Relaxed surfaces of HfSbSc (I4/mmm)

Miller indices refer to the conventional cell with roughly a = 4.2 Å, c = 15.5 Å. A slab's termination, or an adsorbate's site, needn't be the most stable one. Unless it was free, the lattice is the bulk crystal's, which may come from another functional.

A (112) slab (10 Hf, 10 Sb and 10 Sc atoms), relaxed in r2SCAN+rVV10:
30
Lattice="5.8471 0 0 0 8.4018 0 0 0 27.1719" pbc="T T F"
Sb 0 2.102 7.401
Sc 2.924 2.51 7.854
Hf 1.426 7.969 8.14
Hf 4.421 7.969 8.14
Sc 0 4.88 8.571
Sb 2.924 5.371 8.553
Sb 2.924 1.049 10.308
Sc 0 1.56 10.405
Hf 1.47 6.882 10.856
Hf 4.377 6.882 10.856
Sc 2.924 3.841 11.237
Sb 0 4.311 11.442
Sb 0 0.023 12.994
Sc 2.924 0.519 13.196
Hf 1.462 5.859 13.586
Hf 4.385 5.859 13.586
Sc 0 2.796 13.976
Sb 2.924 3.292 14.178
Sb 2.924 7.406 15.73
Sc 0 7.876 15.935
Hf 1.454 4.835 16.315
Hf 4.393 4.835 16.315
Sc 2.924 1.756 16.767
Sb 0 2.266 16.864
Sb 0 6.347 18.619
Sc 2.924 6.837 18.601
Hf 1.498 3.748 19.032
Hf 4.349 3.748 19.032
Sc 0 0.806 19.318
Sb 2.924 1.213 19.771

A (001) slab (4 Hf, 4 Sb and 4 Sc atoms), relaxed in r2SCAN+rVV10:
12
Lattice="4.1345 0 0 0 4.1345 0 0 0 28.3483" pbc="T T F"
Sc 0 0 7.719
Sb 2.067 2.067 7.985
Hf 2.067 0 10.221
Hf 0 2.067 10.221
Sb 2.067 2.067 12.438
Sc 0 0 12.98
Sc 2.067 2.067 15.368
Sb 0 0 15.911
Hf 2.067 0 18.127
Hf 0 2.067 18.127
Sb 0 0 20.363
Sc 2.067 2.067 20.629

A (100) slab (10 Hf, 10 Sb and 10 Sc atoms), relaxed in r2SCAN+rVV10:
30
Lattice="4.1345 0 0 0 15.7535 0 0 0 23.2691" pbc="T T F"
Sb 0 2.149 7.418
Hf 2.067 7.877 7.433
Sb 0 13.604 7.418
Hf 2.067 0 7.501
Sc 0 5.221 7.564
Sc 0 10.533 7.564
Sc 2.067 2.717 9.512
Hf 0 7.877 9.528
Sc 2.067 13.036 9.512
Hf 0 0 9.585
Sb 2.067 5.681 9.552
Sb 2.067 10.073 9.552
Hf 2.067 0 11.635
Sb 0 2.225 11.635
Sc 0 5.187 11.635
Hf 2.067 7.877 11.635
Sc 0 10.566 11.635
Sb 0 13.528 11.635
Hf 0 0 13.684
Sb 2.067 5.681 13.717
Hf 0 7.877 13.741
Sb 2.067 10.073 13.717
Sc 2.067 2.717 13.757
Sc 2.067 13.036 13.757
Sc 0 5.221 15.705
Sc 0 10.533 15.705
Hf 2.067 0 15.768
Hf 2.067 7.877 15.836
Sb 0 2.149 15.851
Sb 0 13.604 15.851

A (116) slab (12 Hf, 12 Sb and 12 Sc atoms), relaxed in r2SCAN+rVV10:
36
Lattice="5.8471 0 0 0 11.7885 0 0 0 26.8846" pbc="T T F"
Sc 0 3.701 7.776
Sb 2.924 3.934 7.789
Hf 1.434 6.419 8.636
Hf 4.414 6.419 8.636
Sb 0 8.982 9.1
Sc 2.924 1.479 9.545
Sc 2.924 9.139 9.707
Sb 0 1.619 9.806
Hf 1.469 4.182 10.537
Hf 4.378 4.182 10.537
Sb 2.924 6.717 11.234
Sc 0 10.857 11.364
Sc 0 7.131 11.55
Sb 2.924 11.248 11.762
Hf 1.462 2.01 12.474
Hf 4.385 2.01 12.474
Sb 0 4.556 13.145
Sc 2.924 8.73 13.342
Sc 2.924 4.884 13.543
Sb 0 9.058 13.739
Hf 1.462 11.604 14.41
Hf 4.385 11.604 14.41
Sb 2.924 2.366 15.123
Sc 0 6.483 15.335
Sc 0 2.757 15.52
Sb 2.924 6.897 15.651
Hf 1.469 9.432 16.348
Hf 4.378 9.432 16.348
Sb 0 0.207 17.078
Sc 2.924 4.475 17.178
Sc 2.924 0.347 17.34
Sb 0 4.632 17.785
Hf 1.434 7.195 18.248
Hf 4.414 7.195 18.248
Sb 2.924 9.68 19.095
Sc 0 9.913 19.108

A (114) slab (10 Hf, 10 Sb and 10 Sc atoms), relaxed in r2SCAN+rVV10:
30
Lattice="5.8471 0 0 2.9236 9.8098 0 0 0 25.3037" pbc="T T F"
Sc 5.847 4.428 7.681
Sb 2.924 4.692 7.688
Sb 2.924 0.08 7.981
Hf 4.415 7.287 8.036
Hf 7.279 7.287 8.036
Sc 5.847 0.348 8.529
Sc 2.924 2.432 9.763
Sb 5.847 2.819 10.126
Hf 4.381 5.462 10.332
Hf 7.314 5.462 10.332
Sb 2.924 8.09 10.514
Sc 5.847 8.538 10.75
Sc 5.847 0.681 12.181
Sb 2.924 1.092 12.474
Hf 1.462 3.711 12.652
Hf 4.385 3.711 12.652
Sb 5.847 6.329 12.829
Sc 2.924 6.741 13.123
Sc 5.847 8.693 14.554
Sb 2.924 9.141 14.79
Hf 1.457 1.96 14.972
Hf 4.39 1.96 14.972
Sb 2.924 4.602 15.178
Sc 5.847 4.99 15.541
Sc 2.924 7.073 16.775
Hf 1.492 0.134 17.268
Hf 4.355 0.134 17.268
Sb 5.847 7.341 17.323
Sb 5.847 2.729 17.616
Sc 2.924 2.994 17.623

A (323) slab (20 Hf, 20 Sb and 20 Sc atoms), relaxed in r2SCAN+rVV10 with the first 21 atoms held:
60
Lattice="10.2362 0 0 -1.0512 11.7415 0 0 0 26.1796" pbc="T T F"
Sb 9.209 10.267 11.307
Hf 4.593 8.055 11.398
Sb -0.024 5.843 11.488
Sc 1.235 8.497 11.934
Sc 2.105 0.537 11.981
Hf 6.263 10.388 11.958
Sb 3.364 3.192 12.428
Hf 8.984 0.98 12.518
Sb 3.316 10.509 12.608
Sc 5.626 1.423 13.055
Hf 0.418 3.313 13.078
Sc 5.445 5.204 13.102
Sb 6.704 7.858 13.548
Hf 2.088 5.646 13.638
Sb 7.707 3.435 13.729
Sc 8.966 6.089 14.175
Hf 3.758 7.98 14.198
Sc 8.785 9.87 14.222
Sb 0.859 0.784 14.668
Sb 0.811 8.101 14.849
Hf 5.428 10.313 14.759
Sc 7.121 5.331 7.791
Sb 8.345 8.019 7.83
Sb 9.462 3.602 8.059
Hf 3.816 5.592 8.225
Hf 5.435 8.013 8.554
Sc 0.288 6.247 8.711
Sc 0.15 10.007 8.743
Sb 2.556 0.9 8.973
Sb 2.478 8.224 9.082
Hf 7.059 10.327 9.198
Hf 9.868 1.086 9.599
Sc 3.762 10.825 9.734
Sc 4.601 2.962 9.757
Hf 1.33 3.395 10.132
Sb 6.901 1.137 10.256
Sb 5.878 5.579 10.302
Sc 8.177 3.797 10.804
Sc 7.938 7.612 10.845
Hf 2.924 5.73 10.855
Sc 2.066 10.748 15.328
Hf 8.16 0.966 15.425
Sc 2.912 2.829 15.352
Hf 9.897 3.344 15.749
Sb 5.191 1.029 15.91
Sb 4.156 5.469 15.906
Sc 6.477 3.613 16.399
Sc 6.199 7.519 16.411
Hf 1.189 5.568 16.626
Hf 2.889 7.979 16.986
Sb 7.496 10.089 17.037
Sb 8.482 5.708 17.206
Sc -0.405 8.347 17.405
Sc 0.4 0.376 17.5
Hf 4.499 10.251 17.559
Sb 1.606 3.031 18.117
Hf 7.119 0.745 18.212
Hf 8.882 2.891 18.195
Sb 1.582 10.292 18.333
Sc 3.851 1.177 18.398

A (211) slab (36 Hf, 36 Sb and 36 Sc atoms), relaxed in r2SCAN+rVV10:
108
Lattice="9.2451 0 0 -3.698 15.8616 0 0 0 31.5278" pbc="T T F"
Sc 2.798 12.94 8.015
Sb 0.052 2.184 8.13
Sc -0.024 5.171 8.11
Sb 2.897 10.049 8.062
Hf -1.669 15.835 8.149
Hf 1.066 15.724 8.244
Sb 2.815 5.698 8.555
Sb 5.603 13.659 8.583
Hf 7.247 7.764 8.658
Hf 7.443 0.074 9.109
Sc 2.744 2.802 9.163
Sc 5.513 10.797 9.179
Hf 1.056 8.007 9.304
Sc 5.601 5.289 9.665
Sc -0.913 13.295 9.723
Sb 5.564 2.341 9.814
Sb -0.903 10.287 9.853
Hf 3.934 8.072 9.965
Hf 0.665 0.221 10.481
Sb 1.845 13.897 10.499
Sb -0.928 5.949 10.663
Sc 1.875 10.931 10.769
Sc 8.272 3.006 10.873
Hf 3.61 0.289 11.008
Hf 6.468 8.26 11.306
Sc 1.878 5.518 11.433
Sc 4.576 13.468 11.487
Sb 1.811 2.621 11.918
Sb 4.605 10.541 11.864
Hf 6.532 0.421 11.967
Hf -0.013 8.376 12.072
Sb 4.633 6.136 12.322
Sb -1.883 14.086 12.406
Sc 4.659 3.189 12.573
Sc -1.849 11.161 12.678
Hf 2.766 8.413 12.782
Hf 0 0.546 13.225
Sc 0.929 13.691 13.273
Sc 7.368 5.75 13.431
Sb 0.947 10.756 13.6
Sb 7.386 2.822 13.701
Hf 2.813 0.626 13.897
Hf 5.453 8.566 14.005
Sb 0.941 6.396 14.13
Sb 3.684 14.319 14.204
Sc 3.701 11.4 14.517
Sc 0.905 3.476 14.602
Hf 5.545 0.726 14.741
Hf -0.917 8.69 14.856
Sc 3.704 5.965 15.134
Sc -2.79 13.914 15.234
Sb 3.722 3.03 15.44
Sb 6.464 10.978 15.518
Hf 1.968 8.783 15.607
Hf 8.201 0.872 15.921
Sb 0.008 14.539 16.01
Sb 6.448 6.625 16.088
Sc 0.017 11.603 16.294
Sc 6.466 3.69 16.393
Hf 1.842 0.965 16.672
Hf 4.624 8.93 16.786
Sc 0.019 6.179 16.926
Sc 2.771 14.116 17.011
Sb 2.787 11.197 17.324
Sb -0.016 3.259 17.398
Hf 4.717 1.089 17.523
Hf -1.889 9.029 17.631
Sb 2.784 6.833 17.827
Sb 5.525 14.76 17.928
Sc 2.802 3.906 18.097
Hf 0.925 9.109 18.303
Sc 5.542 11.826 18.255
Hf 7.403 1.242 18.746
Sc -0.925 14.356 18.85
Sc 5.511 6.466 18.955
Sb -0.89 11.431 19.122
Sb 5.537 3.52 19.205
Hf 0.937 1.279 19.456
Sb -0.887 7.034 19.61
Hf 3.638 9.235 19.561
Sb 1.866 14.975 19.664
Sc 1.896 12.048 20.041
Sc -0.954 4.137 20.095
Hf 3.701 1.395 20.221
Hf 6.56 9.366 20.52
Sc 1.898 6.649 20.655
Sc 4.596 14.586 20.759
Sb 1.853 3.706 20.865
Hf 0.26 9.434 21.047
Sb 4.626 11.62 21.029
Hf 6.235 1.583 21.563
Sb 4.606 7.314 21.714
Sb -1.87 15.23 21.674
Sc -1.86 12.221 21.805
Sc 4.569 4.366 21.863
Hf -0.131 1.649 22.224
Sc 0.958 14.72 22.349
Sc 7.426 6.853 22.365
Hf 2.727 9.581 22.419
Hf 2.923 1.892 22.869
Sb 0.869 11.858 22.945
Sb 7.354 3.957 22.973
Hf 5.406 9.792 23.283
Sc 0.948 4.485 23.417
Sb 0.873 7.472 23.398
Hf -1.104 9.682 23.378
Sc 3.673 12.576 23.512
Sb 3.575 15.468 23.466

A (312) slab (16 Hf, 16 Sb and 16 Sc atoms), relaxed in r2SCAN+rVV10 with the first 20 atoms held:
48
Lattice="8.4018 0 0 -4.0692 12.4252 0 0 0 24.5974" pbc="T T F"
Hf 6.876 2.94 10.364
Hf 4.841 9.152 10.364
Sb 5.32 0.367 10.648
Sc 2.785 6.415 10.561
Sb 1.047 1.719 11.369
Sc -0.487 8.095 11.457
Hf 5.859 5.358 11.654
Hf 3.824 11.571 11.654
Sc 3.802 2.621 11.851
Sb 2.268 8.998 11.938
Sc 0.53 4.301 12.747
Sb -2.005 10.35 12.659
Hf 6.876 1.564 12.944
Hf 4.841 7.777 12.944
Sc 0.75 11.252 13.141
Sb 3.286 5.203 13.228
Sb -0.988 6.555 13.949
Sc 1.547 0.507 14.036
Hf 5.859 3.982 14.233
Hf 3.824 10.195 14.233
Sb 1.956 0.74 7.465
Sc 0.516 6.928 7.775
Hf -1.313 4.177 7.892
Sb 3.303 8.044 7.964
Hf 4.863 10.601 7.986
Sc 4.716 1.541 8.135
Sb -0.954 9.308 8.707
Sc 1.534 3.284 8.934
Hf 5.864 6.822 8.923
Hf 7.826 0.691 8.968
Sb 4.341 4.231 9.225
Sc 1.832 10.253 9.291
Sb 0.011 5.509 10.148
Sc -1.529 11.898 10.161
Sb 4.321 1.413 14.449
Sc 1.792 7.449 14.436
Sc -1.569 9.095 15.306
Sb -0.008 2.691 15.372
Hf 4.909 6.231 15.63
Hf 6.87 0.1 15.674
Sc 2.799 3.638 15.663
Sb 1.217 10.039 15.891
Sc -0.383 5.381 16.463
Hf 3.803 8.746 16.611
Sb -3.039 11.303 16.634
Hf 5.646 2.745 16.705
Sc -0.252 12.419 16.823
Sb 2.377 6.182 17.133

A (110) slab (10 Hf, 10 Sb and 10 Sc atoms), relaxed in r2SCAN+rVV10 with the first 12 atoms held:
30
Lattice="5.8471 0 0 -2.9236 7.8768 0 0 0 28.156" pbc="T T F"
Sb 2.924 2.202 11.885
Sc 0 2.736 11.885
Sc 2.924 5.141 11.885
Sb 0 5.675 11.885
Hf 1.462 0 13.347
Hf 4.385 0 13.347
Sb 0 2.202 14.809
Sc 2.924 2.736 14.809
Sc 0 5.141 14.809
Sb 2.924 5.675 14.809
Hf 1.462 0 16.271
Hf 4.385 0 16.271
Hf 1.502 0 7.589
Hf 4.345 0 7.589
Sb 0 2.26 8.878
Sb 2.924 5.617 8.878
Sc 2.924 2.63 8.995
Sc 0 5.247 8.995
Hf 1.446 0 10.424
Hf 4.401 0 10.424
Sb 2.924 2.182 17.71
Sb 0 5.695 17.71
Sc 0 2.734 17.763
Sc 2.924 5.143 17.763
Hf 1.464 0 19.289
Hf 4.383 0 19.289
Sc 2.924 2.787 20.482
Sc 0 5.09 20.482
Sb 0 2.174 20.758
Sb 2.924 5.703 20.758

A (301) slab (16 Hf, 16 Sb and 16 Sc atoms), relaxed in r2SCAN+rVV10 with the first 18 atoms held:
48
Lattice="4.1345 0 0 -2.0673 23.7205 0 0 0 25.7274" pbc="T T F"
Sb 2.067 21.167 10.979
Hf 0 23.36 11.171
Sb 0 1.833 11.363
Sc 0 4.761 11.619
Hf 2.067 7.486 11.857
Sc 0 10.212 12.096
Sb 0 13.14 12.352
Hf 2.067 15.333 12.544
Sb 0 17.527 12.736
Sc 0 20.455 12.992
Hf 2.067 23.18 13.23
Sc 2.067 2.185 13.469
Sb 2.067 5.113 13.725
Hf 0 7.306 13.917
Sb 2.067 9.5 14.109
Sc 2.067 12.428 14.365
Hf 0 15.153 14.603
Sc 2.067 17.878 14.842
Sc 0 5.309 7.593
Hf 2.067 7.857 7.679
Sc 0 10.481 8.041
Sb 0 13.562 8.148
Hf 2.067 15.698 8.412
Sb 0 17.852 8.527
Sc 0 20.9 8.959
Hf 2.067 23.562 9.07
Sc 2.067 2.467 9.36
Sb 2.067 5.481 9.628
Hf 0 7.679 9.78
Sb 2.067 9.858 9.999
Sc 2.067 12.82 10.187
Hf 0 15.518 10.488
Sc 2.067 18.22 10.67
Sb 2.067 20.812 15.099
Hf 0 22.984 15.318
Sb 0 1.451 15.489
Sc 0 4.388 15.757
Hf 2.067 7.056 15.939
Sc 0 9.843 16.338
Sb 0 12.845 16.535
Hf 2.067 14.985 16.675
Sb 0 17.125 16.906
Sc 0 20.174 17.038
Hf 2.067 22.802 17.408
Sc 2.067 1.713 17.518
Sb 2.067 4.721 17.925
Hf 0 6.869 18.05
Sb 2.067 8.916 18.27

A (301) slab (32 Hf, 32 Sb and 32 Sc atoms), relaxed in r2SCAN+rVV10:
96
Lattice="4.1345 0 0 0 47.441 0 0 0 25.9835" pbc="T T F"
Hf 0 0.399 7.573
Sc 2.067 2.897 7.851
Sb 2.067 5.939 7.906
Sb 0 29.838 7.991
Hf 0 8.055 8.181
Sc 0 27.029 8.238
Sb 2.067 10.191 8.29
Hf 2.067 31.912 8.317
Sb 0 34.015 8.401
Sc 2.067 13.188 8.688
Sc 0 37.023 8.733
Hf 0 15.8 8.775
Hf 2.067 39.631 8.811
Sc 2.067 18.405 9.114
Sc 0 42.216 9.114
Sb 2.067 21.448 9.195
Sb 0 45.285 9.168
Hf 0 23.533 9.517
Hf 2.067 0.053 9.559
Sb 2.067 25.707 9.617
Sb 0 2.26 9.819
Sc 0 5.203 9.958
Sc 2.067 28.852 10.05
Hf 2.067 7.879 10.266
Hf 0 31.653 10.384
Sc 0 10.536 10.453
Sc 2.067 34.348 10.537
Sb 0 13.459 10.721
Sb 2.067 37.286 10.761
Hf 2.067 15.64 10.872
Hf 0 39.469 10.907
Sb 0 17.81 11.071
Sb 2.067 41.649 11.093
Sc 0 20.76 11.245
Sc 2.067 44.599 11.281
Hf 2.067 23.429 11.563
Hf 0 47.273 11.558
Sc 0 26.277 11.727
Sc 2.067 2.553 11.92
Sb 2.067 5.501 12.088
Sb 0 29.214 12.217
Hf 0 7.677 12.337
Hf 2.067 31.42 12.402
Sb 2.067 9.871 12.539
Sb 0 33.681 12.588
Sc 2.067 12.802 12.769
Sc 0 36.625 12.801
Hf 0 15.457 12.976
Hf 2.067 39.29 13.008
Sc 2.067 18.122 13.183
Sc 0 41.945 13.215
Sb 2.067 21.067 13.395
Sb 0 44.876 13.444
Hf 0 23.327 13.581
Hf 2.067 47.07 13.646
Sb 2.067 25.533 13.766
Sb 0 1.805 13.895
Sc 0 4.753 14.063
Sc 2.067 28.47 14.256
Hf 2.067 7.474 14.426
Hf 0 31.318 14.421
Sc 0 10.148 14.702
Sc 2.067 33.987 14.739
Sb 0 13.098 14.891
Sb 2.067 36.938 14.913
Hf 2.067 15.278 15.076
Hf 0 39.107 15.112
Sb 0 17.462 15.223
Sb 2.067 41.289 15.262
Sc 0 20.399 15.447
Sc 2.067 44.211 15.531
Hf 2.067 23.095 15.6
Hf 0 46.868 15.717
Sc 0 25.896 15.934
Sc 2.067 2.103 16.026
Sb 2.067 5.046 16.165
Hf 0 7.254 16.425
Sb 0 29.041 16.367
Hf 2.067 31.214 16.467
Sb 2.067 9.462 16.815
Sb 0 33.299 16.789
Sc 2.067 12.532 16.869
Sc 0 36.342 16.869
Hf 0 15.116 17.173
Hf 2.067 38.947 17.209
Sc 2.067 17.725 17.251
Sc 0 41.56 17.295
Sb 2.067 20.732 17.583
Hf 0 22.835 17.667
Sc 2.067 27.718 17.745
Sb 0 44.556 17.694
Hf 2.067 46.693 17.802
Sb 2.067 24.909 17.992
Sb 0 1.367 18.078
Sc 0 4.409 18.133
Hf 2.067 6.907 18.411

A (2 1 11) slab (20 Hf, 20 Sb and 20 Sc atoms), relaxed in r2SCAN+rVV10 with the first 25 atoms held:
60
Lattice="9.2451 0 0 2.7735 12.8633 0 0 0 27.5395" pbc="T T F"
Hf 9.245 6.14 11.505
Sc 5.547 2.272 11.97
Sb 6.472 10.412 12.029
Sb 8.321 3.33 12.114
Hf 2.774 6.871 12.071
Sc 9.245 11.47 12.173
Hf 5.547 7.602 12.638
Sc 1.849 3.734 13.102
Sb 4.623 4.792 13.246
Hf 8.321 8.333 13.204
Sb 2.774 11.874 13.161
Sc 2.774 0.069 13.305
Hf 11.094 9.064 13.77
Sc 7.396 5.196 14.234
Sb 5.547 0.473 14.293
Hf 4.623 9.795 14.336
Sc 8.321 1.531 14.437
Sb 10.17 6.254 14.378
Hf 7.396 10.526 14.902
Sb 1.849 1.935 15.426
Sc 3.698 6.658 15.367
Sb 6.472 7.716 15.511
Hf 10.17 11.257 15.468
Sc 4.623 2.992 15.57
Hf 3.698 11.988 16.034
Sb 2.771 4.383 7.468
Sc 5.494 5.328 7.921
Hf 1.817 1.701 8.331
Sb 8.298 5.924 8.552
Hf 4.611 2.38 8.798
Sc 1.84 6.85 8.904
Hf 7.371 3.09 9.25
Sb 4.61 7.491 9.719
Sb 6.475 0.306 9.773
Hf 0.914 3.924 9.815
Sc 6.385 12.366 9.821
Sc 7.407 8.383 10.036
Hf 3.669 4.647 10.415
Sc 9.255 0.815 10.796
Sb 10.191 8.949 10.837
Hf 6.47 5.386 10.947
Sc 3.725 10.032 11.03
Sb 2.748 1.901 11.076
Sb 7.449 3.38 16.535
Sc 9.214 8.112 16.463
Hf 6.496 12.757 16.598
Sc 10.193 4.447 16.689
Sb 2.755 9.174 16.697
Hf 6.583 0.539 17.079
Sc 5.529 9.734 17.505
Sc 6.418 5.773 17.583
Sb 3.695 4.886 17.806
Sb 8.329 10.604 17.815
Hf 9.199 1.407 17.856
Hf 2.719 2.116 18.28
Hf 5.532 2.618 18.63
Sc 11.111 11.249 18.642
Sb 4.624 12.192 18.978
Sc 7.424 12.747 19.615
Sb 7.347 0.817 20.06
